Relaxed structures from a DFT study of these cases:
- a 2-atom Ir cluster on Si(111), with one CH3 on each top Si atom
- a single Ir adatom on Si(111), with one CH3 on each top Si atom
- a 3-atom Ir cluster on Si(111), with one CH3 on each top Si atom
- a 4-atom Ir cluster on Si(111), with one CH3 on each top Si atom
- a 5-atom Ir cluster on Si(111), with one CH3 on each top Si atom
- a 6-atom Ir cluster on Si(111), with one CH3 on each top Si atom

They can include metastable forms and reference structures, such as a clean host or a free molecule. Learned potentials proposed many of the starting structures, and made any amorphous part.

A slab (C9H36IrSi54, net moment 1 μB), relaxed in r2SCAN+rVV10 with the first 27 atoms held:
100
Lattice="11.531 0 0 -5.7655 9.9861 0 0 0 29.4" pbc="T T F"
H 1.919 1.111 2
H 5.762 1.111 2
H 9.606 1.111 2
H -0.003 4.44 2
H 3.841 4.44 2
H 7.684 4.44 2
H -1.925 7.769 2
H 1.919 7.769 2
H 5.762 7.769 2
Si 1.919 1.111 3.496
Si 5.762 1.111 3.496
Si 9.606 1.111 3.496
Si -0.003 4.44 3.496
Si 3.841 4.44 3.496
Si 7.684 4.44 3.496
Si -1.925 7.769 3.496
Si 1.919 7.769 3.496
Si 5.762 7.769 3.496
Si 3.841 0.002 4.28
Si 7.684 0.002 4.28
Si 11.528 0.002 4.28
Si 1.919 3.33 4.28
Si 5.762 3.33 4.28
Si 9.606 3.33 4.28
Si -0.003 6.659 4.28
Si 3.841 6.659 4.28
Si 7.684 6.659 4.28
Si 1.923 3.321 6.625
Si 5.759 3.32 6.624
Si 9.605 3.332 6.623
Si 3.844 6.636 6.637
Si -3.845 6.658 6.629
Si 0.001 6.657 6.628
Si -1.929 9.977 6.639
Si 1.919 9.979 6.625
Si 5.755 9.981 6.626
Si -0.005 2.218 7.395
Si 3.84 2.211 7.421
Si 7.685 2.215 7.394
Si 1.915 5.538 7.415
Si 5.776 5.537 7.415
Si -1.921 5.55 7.405
Si -3.862 8.873 7.427
Si 0.004 8.872 7.423
Si 3.837 8.855 7.411
Si 0.016 2.261 9.734
Si 7.665 2.258 9.733
Si -1.918 5.566 9.748
Si 3.86 9.137 9.708
Si 3.839 2.217 9.774
Si 1.908 5.51 9.761
Si 5.78 5.505 9.761
Si -3.87 8.89 9.782
Si 0.018 8.895 9.777
Si 9.607 1.278 10.546
Si -0.005 4.442 10.537
Si 7.704 4.439 10.534
Si -1.927 7.784 10.54
Si 1.904 1.124 10.557
Si 5.773 1.123 10.558
Si 3.846 4.438 10.566
Si 1.782 7.641 10.681
Si 5.894 7.631 10.685
Ir 3.839 7.992 11.61
C 9.595 1.23 12.446
C 0.013 4.396 12.445
C 7.796 4.351 12.434
C -1.987 7.739 12.443
C 1.889 1.149 12.461
C 5.765 1.1 12.462
C 3.896 4.425 12.47
C 1.602 7.62 12.63
C 5.997 7.572 12.643
H 8.825 4.165 12.741
H 5.093 0.322 12.83
H 8.89 0.468 12.784
H 10.58 0.955 12.827
H 1.585 2.128 12.832
H -0.491 3.504 12.818
H 7.175 3.544 12.827
H 4.918 4.262 12.82
H 1.039 4.378 12.818
H -2.739 7.023 12.777
H 1.185 0.414 12.855
H 2.878 0.927 12.866
H 6.762 0.898 12.857
H 5.424 2.053 12.869
H 9.307 2.187 12.881
H 3.267 3.639 12.891
H -0.488 5.267 12.87
H 7.488 5.281 12.907
H 3.564 5.39 12.86
H -1.029 7.442 12.868
H -2.253 8.716 12.853
H 6.153 6.571 13.032
H 1.251 6.657 12.995
H -4.761 8.249 13.004
H 0.94 8.422 12.953
H 2.543 7.81 13.226
H 5.08 7.951 13.203

A slab (C9H36IrSi54, net moment 1 μB), relaxed in r2SCAN+rVV10 with the first 27 atoms held:
100
Lattice="11.531 0 0 -5.7655 9.9861 0 0 0 29.4" pbc="T T F"
H 1.919 1.111 2
H 5.762 1.111 2
H 9.606 1.111 2
H -0.003 4.44 2
H 3.841 4.44 2
H 7.684 4.44 2
H -1.925 7.769 2
H 1.919 7.769 2
H 5.762 7.769 2
Si 1.919 1.111 3.496
Si 5.762 1.111 3.496
Si 9.606 1.111 3.496
Si -0.003 4.44 3.496
Si 3.841 4.44 3.496
Si 7.684 4.44 3.496
Si -1.925 7.769 3.496
Si 1.919 7.769 3.496
Si 5.762 7.769 3.496
Si 3.841 0.002 4.28
Si 7.684 0.002 4.28
Si 11.528 0.002 4.28
Si 1.919 3.33 4.28
Si 5.762 3.33 4.28
Si 9.606 3.33 4.28
Si -0.003 6.659 4.28
Si 3.841 6.659 4.28
Si 7.684 6.659 4.28
Si 3.836 0.003 6.627
Si 7.684 0.005 6.624
Si 11.525 0.006 6.629
Si -1.922 3.332 6.63
Si 1.923 3.317 6.643
Si 5.759 3.332 6.634
Si 0.005 6.645 6.619
Si -3.847 6.663 6.628
Si 3.838 6.659 6.628
Si -0.01 2.218 7.437
Si 3.851 2.212 7.443
Si 7.685 2.225 7.407
Si 1.925 5.539 7.418
Si -1.922 5.553 7.403
Si 5.76 5.555 7.409
Si -3.853 8.883 7.411
Si -0.006 8.868 7.369
Si 3.838 8.881 7.403
Si -1.919 5.564 9.748
Si -0.016 8.856 9.702
Si 3.828 8.891 9.749
Si -0.021 2.228 9.8
Si 3.839 2.218 9.813
Si 7.671 2.261 9.765
Si 1.926 5.536 9.772
Si 5.756 5.57 9.757
Si -3.859 8.892 9.76
Si 5.777 1.062 10.531
Si 7.685 4.489 10.545
Si -1.933 7.783 10.529
Si 1.906 7.77 10.505
Si 5.746 7.79 10.545
Si 1.906 1.115 10.579
Si 9.566 1.106 10.589
Si 3.856 4.444 10.571
Si -0.008 4.452 10.562
Ir 7.158 0.945 12.397
C 7.732 4.674 12.438
C 1.85 7.826 12.406
C 5.711 7.836 12.447
C -1.899 7.865 12.431
C 1.918 1.118 12.481
C 9.269 1.093 12.451
C 0.002 4.446 12.465
C 3.896 4.428 12.475
H 6.891 2.423 12.656
H 8.091 5.674 12.687
H -1.433 8.8 12.748
H 4.541 3.618 12.827
H 0.662 3.663 12.842
H 2.546 7.108 12.848
H 0.85 7.607 12.779
H 4.715 7.596 12.821
H -2.908 7.835 12.846
H 2.144 8.81 12.81
H 5.968 8.834 12.806
H 2.572 0.337 12.871
H 0.913 0.959 12.879
H 9.604 2.014 12.936
H 2.283 2.075 12.859
H 8.405 3.951 12.899
H -0.996 4.256 12.861
H 2.899 4.273 12.89
H 6.745 4.547 12.886
H 0.349 5.4 12.864
H 4.284 5.367 12.873
H -1.334 7.037 12.861
H 6.414 7.126 12.883
H 9.709 0.231 12.962
C 6.036 0.562 14.049
H 5.024 0.968 13.952
H 0.208 9.475 14.246
H 6.519 1.06 14.897

A slab (C9H36IrSi54), relaxed in PBEsol with the first 27 atoms held:
100
Lattice="11.531 0 0 -5.7655 9.9861 0 0 0 29.4" pbc="T T F"
H 1.919 1.111 2
H 5.762 1.111 2
H 9.606 1.111 2
H -0.003 4.44 2
H 3.841 4.44 2
H 7.684 4.44 2
H -1.925 7.769 2
H 1.919 7.769 2
H 5.762 7.769 2
Si 1.919 1.111 3.496
Si 5.762 1.111 3.496
Si 9.606 1.111 3.496
Si -0.003 4.44 3.496
Si 3.841 4.44 3.496
Si 7.684 4.44 3.496
Si -1.925 7.769 3.496
Si 1.919 7.769 3.496
Si 5.762 7.769 3.496
Si 3.841 0.002 4.28
Si 7.684 0.002 4.28
Si 11.528 0.002 4.28
Si 1.919 3.33 4.28
Si 5.762 3.33 4.28
Si 9.606 3.33 4.28
Si -0.003 6.659 4.28
Si 3.841 6.659 4.28
Si 7.684 6.659 4.28
Si 1.923 3.316 6.621
Si 5.76 3.317 6.621
Si 9.606 3.332 6.62
Si 3.843 6.632 6.634
Si 0.001 6.655 6.624
Si 7.684 6.657 6.625
Si -1.929 9.977 6.635
Si 1.926 9.975 6.625
Si 5.748 9.976 6.625
Si -0.006 2.213 7.387
Si 3.842 2.209 7.419
Si 7.687 2.212 7.389
Si 1.913 5.531 7.405
Si 5.774 5.533 7.407
Si -1.923 5.551 7.398
Si 3.837 8.844 7.433
Si -3.865 8.873 7.415
Si 0.006 8.871 7.41
Si 0.013 2.266 9.722
Si 7.671 2.259 9.725
Si 1.904 5.511 9.747
Si -1.922 5.578 9.739
Si 3.864 9.109 9.742
Si 3.841 2.226 9.77
Si 5.778 5.509 9.75
Si -3.885 8.908 9.764
Si 0.017 8.913 9.756
Si 1.903 1.135 10.547
Si 9.611 1.269 10.545
Si -0.013 4.447 10.526
Si 7.705 4.445 10.523
Si -1.934 7.799 10.525
Si 5.778 1.133 10.551
Si 3.843 4.449 10.56
Si 1.778 7.647 10.649
Si 5.873 7.646 10.66
Ir 3.817 7.951 11.655
C 9.603 1.238 12.446
C -0.014 4.394 12.433
C 7.786 4.382 12.424
C -1.973 7.767 12.427
C 1.888 1.146 12.45
C 5.803 1.089 12.453
C 3.886 4.42 12.461
C 1.634 7.587 12.597
C 5.966 7.59 12.611
H 8.807 4.121 12.742
H 5.092 0.338 12.832
H 1.141 0.437 12.84
H 9.025 0.356 12.773
H 6.808 0.826 12.82
H 10.626 1.119 12.836
H 1.629 2.146 12.831
H -0.586 3.526 12.796
H 7.095 3.629 12.834
H 4.89 4.14 12.818
H 1.014 4.308 12.82
H 3.662 5.432 12.842
H -2.767 7.091 12.782
H -1.015 7.416 12.841
H -2.178 8.769 12.835
H 2.874 0.872 12.856
H 5.523 2.064 12.88
H 9.159 2.147 12.877
H 3.162 3.705 12.881
H -0.468 5.302 12.857
H 7.548 5.355 12.875
H 0.966 8.388 12.946
H 1.299 6.605 12.957
H 6.198 6.592 13.003
H 6.694 8.329 12.973
H 2.591 7.791 13.213
H 5.016 7.908 13.202

A slab (C9H36IrSi54), relaxed in rev-vdW-DF2 with the first 27 atoms held:
100
Lattice="11.531 0 0 -5.7655 9.9861 0 0 0 29.4" pbc="T T F"
H 1.919 1.111 2
H 5.762 1.111 2
H 9.606 1.111 2
H -0.003 4.44 2
H 3.841 4.44 2
H 7.684 4.44 2
H -1.925 7.769 2
H 1.919 7.769 2
H 5.762 7.769 2
Si 1.919 1.111 3.496
Si 5.762 1.111 3.496
Si 9.606 1.111 3.496
Si -0.003 4.44 3.496
Si 3.841 4.44 3.496
Si 7.684 4.44 3.496
Si -1.925 7.769 3.496
Si 1.919 7.769 3.496
Si 5.762 7.769 3.496
Si 3.841 0.002 4.28
Si 7.684 0.002 4.28
Si 11.528 0.002 4.28
Si 1.919 3.33 4.28
Si 5.762 3.33 4.28
Si 9.606 3.33 4.28
Si -0.003 6.659 4.28
Si 3.841 6.659 4.28
Si 7.684 6.659 4.28
Si 1.922 3.32 6.634
Si 5.761 3.32 6.634
Si 9.606 3.331 6.631
Si 3.845 6.629 6.645
Si -3.844 6.658 6.637
Si 0.001 6.656 6.636
Si -1.928 9.979 6.646
Si 1.924 9.977 6.634
Si 5.752 9.978 6.635
Si -0.006 2.215 7.413
Si 3.841 2.213 7.44
Si 7.688 2.212 7.413
Si -1.921 5.55 7.422
Si 1.913 5.536 7.433
Si 5.778 5.536 7.435
Si 3.838 8.844 7.437
Si -3.863 8.874 7.438
Si 0.006 8.872 7.435
Si 3.858 9.118 9.747
Si 3.842 2.232 9.8
Si 0.013 2.262 9.76
Si 7.672 2.255 9.759
Si 1.904 5.517 9.786
Si 5.787 5.511 9.79
Si -1.919 5.573 9.773
Si -3.88 8.907 9.797
Si 0.021 8.909 9.791
Si 1.907 1.136 10.588
Si 5.774 1.132 10.588
Si 9.61 1.263 10.584
Si -0.008 4.444 10.567
Si 7.709 4.437 10.563
Si 3.847 4.455 10.602
Si -1.93 7.794 10.563
Si 1.773 7.648 10.713
Si 5.902 7.639 10.723
Ir 3.836 7.97 11.662
C 5.772 1.101 12.501
C 1.893 1.151 12.501
C 9.6 1.223 12.494
C 0.011 4.394 12.485
C 3.893 4.425 12.516
C 7.796 4.354 12.473
C -1.981 7.742 12.474
C 1.577 7.628 12.673
C 6.028 7.598 12.691
H 8.868 0.478 12.839
H 8.825 4.137 12.788
H -2.761 7.05 12.817
H 5.062 0.349 12.874
H 1.144 0.448 12.893
H 2.875 0.872 12.908
H 6.769 0.85 12.892
H 10.584 0.919 12.877
H 5.476 2.075 12.916
H 1.64 2.151 12.882
H 9.339 2.198 12.927
H -0.49 3.491 12.859
H 3.238 3.647 12.931
H 7.144 3.565 12.873
H 4.916 4.235 12.871
H 1.044 4.384 12.861
H -0.502 5.267 12.914
H 7.514 5.304 12.94
H 3.58 5.404 12.912
H -1.024 7.404 12.891
H -2.204 8.733 12.895
H 1.21 6.661 13.034
H -4.738 8.306 13.035
H 0.914 8.442 12.99
H 6.226 6.597 13.084
H 2.52 7.812 13.283
H 5.103 7.952 13.266

A slab (C9H36Ir2Si54, net moment 4 μB), relaxed in r2SCAN+rVV10 with the first 27 atoms held:
101
Lattice="11.531 0 0 -5.7655 9.9861 0 0 0 29.4" pbc="T T F"
H 1.919 1.111 2
H 5.762 1.111 2
H 9.606 1.111 2
H -0.003 4.44 2
H 3.841 4.44 2
H 7.684 4.44 2
H -1.925 7.769 2
H 1.919 7.769 2
H 5.762 7.769 2
Si 1.919 1.111 3.496
Si 5.762 1.111 3.496
Si 9.606 1.111 3.496
Si -0.003 4.44 3.496
Si 3.841 4.44 3.496
Si 7.684 4.44 3.496
Si -1.925 7.769 3.496
Si 1.919 7.769 3.496
Si 5.762 7.769 3.496
Si 3.841 0.002 4.28
Si 7.684 0.002 4.28
Si 11.528 0.002 4.28
Si 1.919 3.33 4.28
Si 5.762 3.33 4.28
Si 9.606 3.33 4.28
Si -0.003 6.659 4.28
Si 3.841 6.659 4.28
Si 7.684 6.659 4.28
Si 3.836 0.002 6.633
Si 7.681 0.001 6.633
Si 11.524 0.003 6.633
Si -1.922 3.333 6.63
Si 1.913 3.334 6.632
Si 5.76 3.334 6.632
Si -0.006 6.659 6.632
Si 3.837 6.661 6.633
Si 7.681 6.661 6.633
Si -0.006 2.222 7.428
Si 3.834 2.226 7.417
Si 7.684 2.225 7.414
Si -1.93 5.551 7.423
Si 1.914 5.553 7.428
Si 5.757 5.554 7.425
Si -3.853 8.881 7.426
Si -0.01 8.879 7.424
Si 3.836 8.881 7.427
Si -0.005 2.226 9.782
Si 3.821 2.235 9.768
Si 7.699 2.237 9.764
Si -1.927 5.552 9.774
Si 1.912 5.556 9.781
Si 5.757 5.558 9.778
Si -3.854 8.882 9.779
Si -0.011 8.867 9.778
Si 3.834 8.882 9.78
Si 5.76 1.124 10.499
Si 1.912 1.112 10.583
Si 9.604 1.114 10.579
Si -0.01 4.446 10.58
Si 3.834 4.45 10.578
Si 7.676 4.451 10.574
Si -1.941 7.769 10.578
Si 1.913 7.774 10.585
Si 5.753 7.775 10.58
C 5.784 1.164 12.423
C 1.92 1.117 12.485
C 9.607 1.114 12.483
C -0.02 4.446 12.483
C 3.821 4.447 12.483
C 7.667 4.435 12.479
C -1.966 7.733 12.477
C 1.901 7.774 12.489
C 5.744 7.768 12.484
H 6.43 0.321 12.752
H 4.727 1.049 12.757
H 6.189 2.105 12.797
H 2.555 0.324 12.89
H 10.238 0.311 12.867
H 0.914 0.97 12.882
H 8.605 0.971 12.893
H 2.293 2.066 12.875
H 9.994 2.058 12.873
H 0.594 3.634 12.877
H 4.426 3.634 12.888
H 8.269 3.613 12.869
H -1.032 4.317 12.87
H 2.807 4.328 12.867
H 6.652 4.325 12.866
H 0.371 5.385 12.878
H 4.218 5.385 12.875
H 8.074 5.365 12.879
H -1.356 6.918 12.87
H 2.487 6.942 12.884
H 6.34 6.942 12.875
H -2.981 7.607 12.857
H 0.887 7.686 12.885
H 4.729 7.663 12.87
H -1.578 8.663 12.917
H 2.327 8.696 12.889
H 6.16 8.696 12.882
Ir 5.312 0.171 14.582
Ir -0.883 9.3 16.582

A slab (C9H36Ir2Si54, net moment 4 μB), relaxed in r2SCAN+rVV10 with the first 27 atoms held:
101
Lattice="11.531 0 0 -5.7655 9.9861 0 0 0 29.4" pbc="T T F"
H 1.919 1.111 2
H 5.762 1.111 2
H 9.606 1.111 2
H -0.003 4.44 2
H 3.841 4.44 2
H 7.684 4.44 2
H -1.925 7.769 2
H 1.919 7.769 2
H 5.762 7.769 2
Si 1.919 1.111 3.496
Si 5.762 1.111 3.496
Si 9.606 1.111 3.496
Si -0.003 4.44 3.496
Si 3.841 4.44 3.496
Si 7.684 4.44 3.496
Si -1.925 7.769 3.496
Si 1.919 7.769 3.496
Si 5.762 7.769 3.496
Si 3.841 0.002 4.28
Si 7.684 0.002 4.28
Si 11.528 0.002 4.28
Si 1.919 3.33 4.28
Si 5.762 3.33 4.28
Si 9.606 3.33 4.28
Si -0.003 6.659 4.28
Si 3.841 6.659 4.28
Si 7.684 6.659 4.28
Si 3.836 0.002 6.633
Si 7.681 0.001 6.633
Si 11.525 0.003 6.633
Si -1.922 3.333 6.63
Si 1.913 3.334 6.631
Si 5.761 3.334 6.632
Si -0.006 6.659 6.632
Si 3.837 6.661 6.633
Si 7.682 6.661 6.633
Si -0.006 2.222 7.429
Si 3.834 2.226 7.416
Si 7.684 2.225 7.414
Si -1.93 5.551 7.423
Si 1.914 5.553 7.427
Si 5.757 5.554 7.425
Si -3.853 8.881 7.426
Si -0.009 8.879 7.425
Si 3.836 8.881 7.427
Si -0.005 2.226 9.783
Si 3.82 2.236 9.766
Si 7.698 2.237 9.765
Si -1.927 5.553 9.775
Si 1.912 5.556 9.78
Si 5.757 5.558 9.778
Si -3.854 8.882 9.779
Si -0.011 8.867 9.779
Si 3.835 8.882 9.78
Si 5.758 1.126 10.498
Si 1.912 1.112 10.582
Si 9.603 1.114 10.58
Si -0.01 4.445 10.58
Si 3.834 4.451 10.577
Si 7.676 4.451 10.575
Si -1.941 7.769 10.58
Si 1.914 7.773 10.585
Si 5.754 7.775 10.58
C 5.78 1.167 12.422
C 1.926 1.115 12.485
C 9.609 1.113 12.484
C -0.019 4.444 12.483
C 3.821 4.448 12.482
C 7.666 4.435 12.48
C -1.964 7.733 12.479
C 1.906 7.766 12.487
C 5.745 7.769 12.484
H 6.448 0.335 12.741
H 4.731 1.027 12.764
H 6.168 2.114 12.796
H 2.559 0.319 12.885
H 10.252 0.318 12.866
H 0.921 0.971 12.885
H 8.611 0.956 12.898
H 2.304 2.062 12.875
H 9.985 2.061 12.872
H 0.595 3.632 12.876
H 4.431 3.638 12.886
H 8.26 3.607 12.87
H -1.031 4.315 12.87
H 2.808 4.324 12.866
H 6.651 4.334 12.867
H 0.372 5.383 12.879
H 4.215 5.387 12.874
H 8.082 5.361 12.88
H -1.35 6.92 12.87
H 2.497 6.935 12.878
H 6.335 6.938 12.875
H -2.978 7.603 12.859
H 0.893 7.672 12.886
H 4.729 7.67 12.871
H -1.578 8.663 12.919
H 2.327 8.688 12.893
H 6.167 8.693 12.881
Ir 5.426 0.132 14.582
Ir -0.608 9.188 16.578

A slab (C9H36Ir2Si54, net moment 4 μB), relaxed in r2SCAN+rVV10 with the first 27 atoms held:
101
Lattice="11.531 0 0 -5.7655 9.9861 0 0 0 29.4" pbc="T T F"
H 1.919 1.111 2
H 5.762 1.111 2
H 9.606 1.111 2
H -0.003 4.44 2
H 3.841 4.44 2
H 7.684 4.44 2
H -1.925 7.769 2
H 1.919 7.769 2
H 5.762 7.769 2
Si 1.919 1.111 3.496
Si 5.762 1.111 3.496
Si 9.606 1.111 3.496
Si -0.003 4.44 3.496
Si 3.841 4.44 3.496
Si 7.684 4.44 3.496
Si -1.925 7.769 3.496
Si 1.919 7.769 3.496
Si 5.762 7.769 3.496
Si 3.841 0.002 4.28
Si 7.684 0.002 4.28
Si 11.528 0.002 4.28
Si 1.919 3.33 4.28
Si 5.762 3.33 4.28
Si 9.606 3.33 4.28
Si -0.003 6.659 4.28
Si 3.841 6.659 4.28
Si 7.684 6.659 4.28
Si 3.84 0 6.628
Si 7.685 -0.001 6.628
Si 11.528 0.001 6.628
Si -1.92 3.33 6.625
Si 1.917 3.332 6.626
Si 5.763 3.332 6.627
Si -0.003 6.657 6.627
Si 3.841 6.659 6.628
Si 7.685 6.659 6.627
Si -0.001 2.219 7.415
Si 3.839 2.222 7.404
Si 7.689 2.221 7.401
Si -1.925 5.548 7.411
Si 1.92 5.55 7.415
Si 5.763 5.55 7.413
Si -3.848 8.878 7.414
Si -0.003 8.876 7.412
Si 3.842 8.877 7.414
Si 7.704 2.23 9.747
Si 0.001 2.22 9.765
Si 3.827 2.229 9.751
Si -1.921 5.546 9.758
Si 1.918 5.55 9.764
Si 5.763 5.551 9.762
Si -3.848 8.876 9.762
Si -0.003 8.862 9.762
Si 3.842 8.875 9.763
Si 5.768 1.117 10.479
Si 1.92 1.106 10.56
Si 9.612 1.107 10.556
Si -0.002 4.439 10.557
Si 3.842 4.443 10.556
Si 7.686 4.443 10.552
Si -1.931 7.762 10.554
Si 1.923 7.766 10.562
Si 5.763 7.768 10.557
C 5.798 1.161 12.403
C 1.932 1.116 12.463
C 9.621 1.11 12.461
C -0.006 4.442 12.461
C 3.836 4.443 12.461
C 7.682 4.43 12.457
C -1.949 7.73 12.453
C 1.92 7.767 12.466
C 5.761 7.764 12.462
H 6.443 0.316 12.733
H 4.739 1.051 12.74
H 10.247 0.303 12.845
H 2.308 2.065 12.849
H 6.206 2.1 12.778
H 10.014 2.051 12.848
H 8.28 3.605 12.847
H -1.018 4.32 12.85
H 2.822 4.329 12.848
H 6.668 4.325 12.847
H -1.334 6.92 12.849
H -2.962 7.604 12.839
H 2.564 0.323 12.871
H 0.925 0.974 12.86
H 8.619 0.972 12.872
H 0.605 3.629 12.855
H 4.438 3.628 12.866
H 0.391 5.381 12.853
H 4.239 5.38 12.851
H 8.095 5.358 12.855
H 2.505 6.934 12.859
H 6.354 6.936 12.853
H 0.908 7.683 12.867
H 4.746 7.663 12.851
H -1.563 8.666 12.889
H 2.351 8.688 12.865
H 6.182 8.69 12.857
Ir 5.306 0.122 14.53
Ir -0.902 9.216 16.515

A slab (C9H36Ir2Si54, net moment 4 μB), relaxed in r2SCAN+rVV10 with the first 27 atoms held:
101
Lattice="11.531 0 0 -5.7655 9.9861 0 0 0 29.4" pbc="T T F"
H 1.919 1.111 2
H 5.762 1.111 2
H 9.606 1.111 2
H -0.003 4.44 2
H 3.841 4.44 2
H 7.684 4.44 2
H -1.925 7.769 2
H 1.919 7.769 2
H 5.762 7.769 2
Si 1.919 1.111 3.496
Si 5.762 1.111 3.496
Si 9.606 1.111 3.496
Si -0.003 4.44 3.496
Si 3.841 4.44 3.496
Si 7.684 4.44 3.496
Si -1.925 7.769 3.496
Si 1.919 7.769 3.496
Si 5.762 7.769 3.496
Si 3.841 0.002 4.28
Si 7.684 0.002 4.28
Si 11.528 0.002 4.28
Si 1.919 3.33 4.28
Si 5.762 3.33 4.28
Si 9.606 3.33 4.28
Si -0.003 6.659 4.28
Si 3.841 6.659 4.28
Si 7.684 6.659 4.28
Si 3.84 0 6.628
Si 7.686 -0.001 6.627
Si 11.529 0.001 6.627
Si -1.919 3.33 6.625
Si 1.917 3.332 6.626
Si 5.764 3.332 6.627
Si -0.002 6.657 6.627
Si 3.841 6.659 6.627
Si 7.685 6.659 6.627
Si -0.001 2.219 7.415
Si 3.839 2.222 7.403
Si 7.689 2.221 7.402
Si -1.924 5.548 7.411
Si 1.92 5.55 7.414
Si 5.763 5.55 7.413
Si -3.847 8.877 7.414
Si -0.003 8.876 7.412
Si 3.842 8.877 7.414
Si 3.827 2.23 9.749
Si 7.704 2.229 9.747
Si 0.001 2.22 9.765
Si -1.921 5.546 9.758
Si 1.918 5.549 9.762
Si 5.764 5.55 9.761
Si -3.847 8.876 9.762
Si -0.003 8.863 9.763
Si 3.842 8.875 9.762
Si 5.767 1.118 10.478
Si 1.921 1.105 10.559
Si 9.612 1.106 10.556
Si -0.001 4.439 10.557
Si 3.843 4.444 10.554
Si 7.686 4.443 10.552
Si -1.93 7.762 10.555
Si 1.925 7.766 10.562
Si 5.764 7.767 10.557
C 5.793 1.165 12.402
C 1.938 1.114 12.462
C 9.623 1.108 12.461
C -0.005 4.441 12.461
C 3.836 4.444 12.459
C 7.682 4.43 12.457
C -1.946 7.729 12.454
C 1.925 7.761 12.465
C 5.763 7.764 12.461
H 6.453 0.329 12.729
H 4.74 1.039 12.743
H 10.258 0.307 12.843
H 2.32 2.061 12.848
H 6.188 2.11 12.776
H 10.008 2.053 12.848
H 8.274 3.6 12.847
H -1.017 4.318 12.849
H 2.822 4.328 12.846
H 6.667 4.333 12.847
H 4.237 5.381 12.849
H -1.331 6.919 12.847
H -2.959 7.602 12.841
H 2.567 0.317 12.866
H 0.932 0.976 12.863
H 8.624 0.961 12.875
H 0.606 3.626 12.854
H 4.44 3.629 12.864
H 0.392 5.378 12.854
H 8.103 5.355 12.856
H 2.514 6.928 12.853
H 6.353 6.933 12.851
H 0.914 7.672 12.868
H 4.749 7.668 12.852
H -1.558 8.663 12.89
H 2.353 8.682 12.867
H 6.188 8.688 12.856
Ir 5.387 0.091 14.529
Ir -0.695 9.12 16.507

A slab (C9H36Ir2Si54), relaxed in r2SCAN+rVV10 with the first 27 atoms held:
101
Lattice="11.531 0 0 -5.7655 9.9861 0 0 0 29.4" pbc="T T F"
H 1.919 1.111 2
H 5.762 1.111 2
H 9.606 1.111 2
H -0.003 4.44 2
H 3.841 4.44 2
H 7.684 4.44 2
H -1.925 7.769 2
H 1.919 7.769 2
H 5.762 7.769 2
Si 1.919 1.111 3.496
Si 5.762 1.111 3.496
Si 9.606 1.111 3.496
Si -0.003 4.44 3.496
Si 3.841 4.44 3.496
Si 7.684 4.44 3.496
Si -1.925 7.769 3.496
Si 1.919 7.769 3.496
Si 5.762 7.769 3.496
Si 3.841 0.002 4.28
Si 7.684 0.002 4.28
Si 11.528 0.002 4.28
Si 1.919 3.33 4.28
Si 5.762 3.33 4.28
Si 9.606 3.33 4.28
Si -0.003 6.659 4.28
Si 3.841 6.659 4.28
Si 7.684 6.659 4.28
Si 0.042 0.051 6.6
Si 7.631 0.072 6.622
Si 1.89 3.276 6.621
Si 5.754 3.318 6.636
Si 9.592 3.353 6.642
Si 3.824 6.625 6.615
Si -3.838 6.663 6.636
Si 0.003 6.665 6.648
Si -1.896 9.965 6.66
Si 3.835 8.923 7.123
Si 3.828 2.21 7.428
Si 1.906 5.486 7.376
Si 5.76 5.545 7.386
Si -3.848 8.877 7.429
Si -0.056 2.232 7.487
Si 7.687 2.27 7.495
Si -1.918 5.566 7.456
Si 0.041 8.868 7.512
Si 3.97 8.898 9.375
Si 1.838 5.296 9.697
Si 5.684 5.503 9.728
Si 3.792 2.194 9.778
Si -1.961 5.635 9.82
Si -3.829 8.902 9.778
Si -0.111 2.243 9.865
Si 7.65 2.346 9.872
Si 0.136 8.921 9.893
Ir 3.597 6.712 9.965
Si 1.84 1.13 10.583
Si 5.741 1.176 10.592
Si -0.083 4.471 10.646
Si 7.618 4.595 10.627
Si -1.87 7.856 10.597
Si 3.802 4.334 10.703
Si 5.863 7.761 10.737
Si 9.492 1.467 11.081
Si 2.066 8.121 11.104
Ir 4.082 9.232 11.587
C 1.794 1.072 12.479
C 5.761 1.195 12.491
C 0.223 4.405 12.527
C 7.497 4.874 12.505
C -2.056 7.821 12.49
C 3.913 4.28 12.596
H 0.542 6.851 12.612
C 5.582 8.019 12.559
H 1.223 4.777 12.743
H 6.824 5.712 12.691
H 0.814 0.703 12.793
C 9.382 2.32 12.774
H 9.45 3.401 12.772
C 1.341 7.572 12.755
H -3.11 7.713 12.753
H 2.557 0.41 12.89
H 6.632 0.644 12.854
H 4.862 0.742 12.911
H 1.93 2.064 12.908
H 5.824 2.215 12.87
H 0.158 3.378 12.877
H 4.956 4.293 12.911
H 8.465 5.137 12.929
H -1.512 6.99 12.937
H -1.677 8.738 12.942
H 3.446 3.391 13.019
H 7.131 3.997 13.037
H 3.435 5.168 13.012
H 3.41 9.518 13.032
H -0.489 4.995 13.105
H 5.159 7.188 13.121
H 6.332 8.547 13.145
H 8.425 2.029 13.21
H 0.936 8.437 13.282
H 10.163 1.91 13.417
H 2.125 7.133 13.374
